Relaxed crystal structures

Th2TiN3 (Immm), relaxed in r2SCAN:
{"group": "Immm", "cell": {"a": 3.932, "b": 3.536, "c": 13.046}, "sites": [["Th", "4i", 0, 0, 0.3522], ["Ti", "2a", 0, 0, 0], ["N", "2b", 0.5, 0, 0], ["N", "4i", 0, 0, 0.1636]]}

ThO (Fm-3m), relaxed in r2SCAN:
{"group": "Fm-3m", "cell": {"a": 5.083}, "sites": [["Th", "4a", 0, 0, 0], ["O", "4b", 0.5, 0.5, 0.5]]}

LaPaTiN3 (Imm2), relaxed in r2SCAN:
{"group": "Imm2", "cell": {"a": 3.929, "b": 3.488, "c": 12.822}, "sites": [["La", "2a", 0, 0, 0.35], ["Pa", "2a", 0, 0, 0.6475], ["Ti", "2a", 0, 0, -0.0035], ["N", "2b", 0, 0.5, 0.5078], ["N", "2a", 0, 0, 0.1585], ["N", "2a", 0, 0, 0.8253]]}

Th4TiN5 (Immm), relaxed in r2SCAN:
{"group": "Immm", "cell": {"a": 3.85, "b": 3.566, "c": 23.366}, "sites": [["Th", "4i", 0, 0, 0.4167], ["Th", "4i", 0, 0, 0.1962], ["Ti", "2a", 0, 0, 0], ["N", "2b", 0.5, 0, 0], ["N", "4i", 0, 0, 0.0909], ["N", "4i", 0, 0, 0.3094]]}

Th4TiN5 (Immm), relaxed in PBEsol:
{"group": "Immm", "cell": {"a": 3.832, "b": 3.512, "c": 23.192}, "sites": [["Th", "4i", 0, 0, 0.4165], ["Th", "4i", 0, 0, 0.1958], ["Ti", "2a", 0, 0, 0], ["N", "2b", 0.5, 0, 0], ["N", "4i", 0, 0, 0.0904], ["N", "4i", 0, 0, 0.3082]]}

Th3PuTiN5 (Imm2), relaxed in r2SCAN:
{"group": "Imm2", "cell": {"a": 3.844, "b": 3.551, "c": 23.091}, "sites": [["Ti", "2a", 0, 0, 0], ["Th", "2a", 0, 0, 0.1997], ["Th", "2a", 0, 0, 0.4149], ["Th", "2a", 0, 0, 0.5842], ["Pu", "2a", 0, 0, 0.8058], ["N", "2b", 0, 0.5, 0.5003], ["N", "2a", 0, 0, 0.0924], ["N", "2a", 0, 0, 0.3084], ["N", "2a", 0, 0, 0.6934], ["N", "2a", 0, 0, 0.9085]]}

Th3TiN4 (Pmmm), relaxed in r2SCAN:
{"group": "Pmmm", "cell": {"a": 3.884, "b": 3.549, "c": 9.122}, "sites": [["Ti", "1a", 0, 0, 0], ["N", "1b", 0.5, 0, 0], ["Th", "2t", 0.5, 0.5, 0.2124], ["N", "2q", 0, 0, 0.2318], ["Th", "1c", 0, 0, 0.5], ["N", "1h", 0.5, 0.5, 0.5]]}

ThTiN2 (Cmcm), relaxed in r2SCAN:
{"group": "Cmcm", "cell": {"a": 3.532, "b": 16.904, "c": 3.98}, "sites": [["Th", "4c", 0, 0.3301, 0.25], ["Ti", "4c", 0, 0.0584, 0.25], ["N", "4c", 0, 0.1854, 0.25], ["N", "4c", 0, 0.9398, 0.25]]}

Zr2TiN3 (I4/mmm), relaxed in r2SCAN:
{"group": "I4/mmm", "cell": {"a": 3.178, "c": 13.478}, "sites": [["Zr", "4e", 0, 0, 0.3395], ["Ti", "2a", 0, 0, 0], ["N", "2b", 0, 0, 0.5], ["N", "4e", 0, 0, 0.1645]]}

Th4TiN5 (Pmmn), relaxed in r2SCAN:
{"group": "Pmmn", "origin": 2, "cell": {"a": 3.511, "b": 3.855, "c": 23.412}, "sites": [["Th", "2a", 0.25, 0.25, 0.2271], ["Th", "2a", 0.25, 0.25, 0.4443], ["Th", "2a", 0.25, 0.25, 0.6641], ["Th", "2a", 0.25, 0.25, 0.8848], ["Ti", "2a", 0.25, 0.25, 0.027], ["N", "2b", 0.25, 0.75, 0.0305], ["N", "2a", 0.25, 0.25, 0.1212], ["N", "2a", 0.25, 0.25, 0.3356], ["N", "2a", 0.25, 0.25, 0.5532], ["N", "2a", 0.25, 0.25, 0.7777]]}

Th4TiN5 (Pmmn), relaxed in r2SCAN:
{"group": "Pmmn", "origin": 2, "cell": {"a": 3.852, "b": 3.568, "c": 23.336}, "sites": [["Th", "2a", 0.25, 0.25, 0.9424], ["Th", "2a", 0.25, 0.25, 0.3366], ["Th", "2a", 0.25, 0.25, 0.5543], ["Th", "2a", 0.25, 0.25, 0.7759], ["Ti", "2a", 0.25, 0.25, 0.1415], ["N", "2b", 0.25, 0.75, 0.8598], ["N", "2a", 0.25, 0.25, 0.0477], ["N", "2a", 0.25, 0.25, 0.2311], ["N", "2a", 0.25, 0.25, 0.4457], ["N", "2a", 0.25, 0.25, 0.6674]]}
